Relaxed crystal structures

Na2MgF4 (Cmmm), relaxed in r2SCAN:
{"group": "Cmmm", "cell": {"a": 6.584, "b": 9.159, "c": 3.106}, "sites": [["Na", "4e", 0.25, 0.25, 0], ["Mg", "2c", 0.5, 0, 0.5], ["F", "4g", 0.3047, 0, 0], ["F", "4j", 0, 0.2856, 0.5]]}

NaBF4 (Cmcm), relaxed in r2SCAN:
{"group": "Cmcm", "cell": {"a": 6.774, "b": 6.078, "c": 6.772}, "sites": [["Na", "4c", 0, 0.6478, 0.25], ["B", "4c", 0, 0.1514, 0.25], ["F", "8f", 0, 0.287, 0.0825], ["F", "8g", 0.1679, 0.0171, 0.25]]}

NaBF4 (Cmcm), relaxed in PBEsol:
{"group": "Cmcm", "cell": {"a": 6.865, "b": 6.189, "c": 6.871}, "sites": [["Na", "4c", 0, 0.6535, 0.25], ["B", "4c", 0, 0.1579, 0.25], ["F", "8f", 0, 0.2918, 0.0844], ["F", "8g", 0.1662, 0.0256, 0.25]]}

NaYF4 (P4/mmm), relaxed in r2SCAN:
{"group": "P4/mmm", "cell": {"a": 3.789, "c": 5.452}, "sites": [["Y", "1a", 0, 0, 0], ["Na", "1d", 0.5, 0.5, 0.5], ["F", "4i", 0, 0.5, 0.2325]]}

K3Na2F5 (I4/mmm), relaxed in r2SCAN:
{"group": "I4/mmm", "cell": {"a": 3.619, "c": 25.236}, "sites": [["K", "2a", 0, 0, 0], ["K", "4e", 0, 0, 0.199], ["Na", "4e", 0, 0, 0.4016], ["F", "2b", 0, 0, 0.5], ["F", "4e", 0, 0, 0.0996], ["F", "4e", 0, 0, 0.3082]]}

NaBF4 (I41/a), relaxed in r2SCAN:
{"group": "I4_1/a", "origin": 2, "cell": {"a": 4.746, "c": 11.381}, "sites": [["B", "4a", 0, 0.25, 0.125], ["Na", "4b", 0, 0.25, 0.625], ["F", "16f", 0.1044, 0.0282, 0.1941]]}

NaCuF4 (I4/mcm), relaxed in r2SCAN:
{"group": "I4/mcm", "cell": {"a": 5.352, "c": 10.063}, "sites": [["Na", "4a", 0, 0, 0.25], ["Cu", "4d", 0, 0.5, 0], ["F", "16l", 0.1664, 0.6664, 0.1216]]}
